Relaxed surfaces of MgSiAl2In4P8 (P2)

Miller indices refer to the conventional cell with roughly a = 5.7 Å, b = 11.3 Å, c = 5.7 Å, beta = 90.2°. A slab's termination, or an adsorbate's site, needn't be the most stable one. Unless it was free, the lattice is the bulk crystal's, which may come from another functional.

A (021) slab (6 Al, 12 In, 3 Mg, 24 P and 3 Si atoms), relaxed in r2SCAN+rVV10 with the first 16 atoms held:
48
Lattice="5.7015 0 0 -0.0084 16.0259 0 0 0 24.5761" pbc="T T F"
Si 2.851 2.038 11.223
P 4.099 3.956 11.228
P 4.283 7.875 11.176
P 4.163 0.21 11.277
Al 2.849 6.003 11.265
In 2.847 10.02 11.254
P 4.396 12.025 11.336
In 2.844 14.013 11.267
P 1.538 1.972 13.051
Mg 0 0.002 13.246
In -0.002 3.999 13.255
P 1.598 6.026 13.312
In -0.004 8.011 13.25
Al -0.006 11.988 13.279
P 1.293 13.931 13.256
P 1.41 10.084 13.4
P 4.397 3.827 6.942
P 4.174 12.32 6.981
P 4.227 15.939 7.047
P 4.586 8.037 7.09
In 3.243 5.989 7.639
Al 3.268 1.949 7.688
In 3.158 10.058 7.659
Si 3.172 14.092 7.72
Mg 5.608 12.055 9.135
P 1.466 14.017 9.08
In 5.686 0.043 9.229
In 5.656 4.009 9.173
Al 5.673 7.999 9.209
P 1.25 9.959 9.247
P 1.589 2.049 9.313
P 1.388 6.088 9.375
P 4.078 7.931 15.23
P 4.227 11.869 15.167
P 4.34 0.01 15.324
P 4.183 4.182 15.289
Si 2.85 5.996 15.269
In 2.789 2.012 15.404
Al 2.797 9.984 15.352
In 2.806 14.014 15.351
In 0.417 7.992 16.775
In 0.345 12.046 16.881
Al 0.347 16.01 16.866
Mg 0.312 3.992 16.982
P 1.814 5.973 17.206
P 1.693 10.009 17.438
P 1.423 1.892 17.5
P 1.495 14.116 17.565

A (021) slab (6 Al, 12 In, 3 Mg, 24 P and 3 Si atoms), relaxed in r2SCAN+rVV10 with the first 16 atoms held:
48
Lattice="5.7015 0 0 -0.0084 16.0259 0 0 0 24.6438" pbc="T T F"
P 1.538 1.972 11.176
Mg 0 0.002 11.371
In -0.002 3.999 11.38
P 1.598 6.026 11.437
In -0.004 8.011 11.375
Al -0.006 11.988 11.404
P 1.293 13.931 11.381
P 1.41 10.084 11.525
P 4.279 11.855 13.308
In 2.849 1.967 13.399
P 4.159 4.189 13.409
Si 2.847 6.018 13.354
P 4.095 7.935 13.359
Al 2.844 9.982 13.396
In 2.842 14 13.386
P 4.392 16.004 13.467
P 1.563 14.027 6.99
P 1.506 9.876 7.131
P 1.786 2.031 7.348
P 1.61 6.111 7.367
Mg 0.282 11.984 7.57
In 0.329 15.982 7.783
In 0.393 4.03 7.85
Al 0.431 8.039 7.858
In 2.733 13.979 9.244
Si 2.842 2.025 9.319
Al 2.857 6.007 9.34
P 4.285 7.887 9.299
In 2.814 10.035 9.273
P 4.112 0.179 9.414
P 4.085 3.956 9.365
P 4.363 12.023 9.458
P 1.501 5.922 15.172
P 1.25 1.9 15.41
In 0.016 7.963 15.359
P 1.579 10.001 15.429
In 5.667 11.999 15.419
Mg 5.594 3.975 15.543
P 1.359 14.076 15.523
Al 5.618 15.979 15.493
Si 3.26 10.037 16.862
Al 3.168 13.987 16.939
In 3.17 1.933 17.036
In 3.233 5.987 17.013
P 4.355 8.264 17.561
P 4.159 11.896 17.565
P 4.434 15.812 17.553
P 4.412 3.997 17.823

A (120) slab (6 Al, 12 In, 3 Mg, 24 P and 3 Si atoms), relaxed in r2SCAN+rVV10 with the first 16 atoms held:
48
Lattice="5.647 0 0 0.0085 16.1029 0 0 0 24.6524" pbc="T T F"
P 1.36 10.213 11.196
In 0.002 4.035 11.306
P 1.57 6.088 11.331
In 0.004 8.054 11.298
Si 0.006 12.056 11.274
P 1.258 13.927 11.294
Mg 0.009 16.101 11.294
P 1.472 1.974 11.434
P 4.402 12.07 13.146
P 4.175 0.133 13.27
Al 2.823 2.039 13.34
Al 2.826 6.053 13.329
In 2.828 10.066 13.316
In 2.83 14.107 13.332
P 4.081 4.055 13.358
P 4.295 7.945 13.457
P 1.44 14.32 7.041
P 1.399 1.782 7.103
P 1.724 6.05 7.141
P 1.779 10.139 7.135
Mg 0.323 4.041 7.518
In 0.424 8.053 7.703
In 0.418 12.125 7.684
Si 0.375 0.026 7.778
P 4.316 0.024 9.139
P 4.197 4.191 9.218
Al 2.78 6.063 9.22
In 2.789 2.107 9.267
P 4.076 8.084 9.318
Al 2.81 10.078 9.25
In 2.818 14.085 9.256
P 4.273 11.97 9.45
P 1.326 6.155 15.209
P 1.507 2.029 15.331
Si 0.021 8.016 15.312
P 1.233 9.911 15.311
In 5.568 3.993 15.435
P 1.441 14.017 15.44
In 5.61 16.085 15.399
Mg 5.56 12.071 15.469
Al 3.183 1.93 16.944
In 3.209 5.973 16.916
In 3.186 10.108 16.928
Al 3.163 14.141 16.964
P 4.651 8.026 17.308
P 4.24 12.205 17.635
P 4.26 16.098 17.599
P 4.288 3.867 17.672

A (10-1) slab (6 Al, 12 In, 3 Mg, 24 P and 3 Si atoms), relaxed in r2SCAN+rVV10 with the first 16 atoms held:
48
Lattice="8.0216 0 0 0 11.3701 0 0 0 24.6522" pbc="T T F"
P 2.077 9.833 11.184
P 6.157 4.323 11.261
In 0.039 0.032 11.379
Al 0.039 5.714 11.379
In 4.049 5.688 11.379
Mg 4.049 11.367 11.379
P 1.942 4.323 11.496
P 6.022 9.833 11.574
P 3.938 1.492 13.339
P 7.915 7.14 13.302
P 0.188 1.492 13.432
Al 2.063 2.887 13.385
In 6.074 2.856 13.385
In 2.063 8.538 13.385
Si 6.074 8.497 13.385
P 4.234 7.14 13.469
P 2.126 4.206 7.038
P 6.03 9.672 7.016
P 5.904 4.251 7.306
P 1.989 9.568 7.44
In 0.056 5.388 7.712
Mg 7.985 11 7.667
Al 3.948 5.38 7.813
In 4.077 10.939 7.811
P 7.916 1.506 9.286
In 2.009 2.896 9.277
Al 6.032 2.923 9.272
P 3.874 7.173 9.338
Si 2.007 8.505 9.345
In 6.053 8.602 9.282
P 4.134 1.53 9.381
P 0.167 7.166 9.508
P 6.156 9.904 15.139
P 2.186 4.334 15.277
In 4.106 0.054 15.427
In 0.08 5.694 15.427
Al 4.083 5.722 15.42
Mg 0.046 0.146 15.567
P 5.982 4.318 15.575
P 2.022 9.9 15.578
Si 2.096 8.143 16.858
In 6.098 8.187 16.933
In 2.094 2.512 17.063
Al 6.09 2.498 17.056
P 3.889 6.981 17.471
P 0.301 7.107 17.635
P 4.208 1.283 17.67
P 7.991 1.446 17.756

A (101) slab (6 Al, 12 In, 3 Mg, 24 P and 3 Si atoms), relaxed in r2SCAN+rVV10 with the first 16 atoms held:
48
Lattice="8.0276 0 0 0 11.3701 0 0 0 24.6338" pbc="T T F"
P 6.068 1.492 11.215
P 2.092 7.14 11.181
In 4.014 0.032 11.345
In 0 5.688 11.345
Al 4.014 5.714 11.345
Mg 0 11.367 11.345
P 1.959 1.492 11.475
P 5.936 7.14 11.509
P 3.878 4.323 13.247
P 7.814 9.833 13.316
Al 1.988 2.887 13.35
In 6.001 2.856 13.35
In 1.988 8.538 13.35
Si 6.001 8.497 13.35
P 4.189 9.833 13.385
P 0.097 4.323 13.453
P 2.052 1.75 6.952
P 6.156 7.219 7.031
P 5.992 1.617 7.273
P 1.924 7.32 7.408
Mg 3.94 0.321 7.558
In 0.093 0.465 7.672
In 4.088 6.046 7.758
Al 7.99 6.083 7.856
In 2.05 2.797 9.244
Al 6.017 2.813 9.244
P 7.937 4.255 9.273
Si 2.014 8.511 9.307
In 6.041 8.518 9.253
P 0.195 9.846 9.341
P 3.844 9.844 9.279
P 4.142 4.268 9.492
P 6.076 7.096 15.133
P 2.024 1.439 15.23
In 7.968 0.039 15.368
In 3.993 5.643 15.41
Al 7.982 5.674 15.395
P 1.883 7.12 15.505
Mg 3.958 11.281 15.498
P 5.906 1.472 15.561
In 1.946 3.272 16.928
Al 5.999 3.329 16.923
Si 1.957 8.828 16.914
In 5.994 8.806 16.971
P 7.878 4.583 17.468
P 4.079 4.427 17.642
P 0.17 9.953 17.584
P 3.753 9.802 17.672
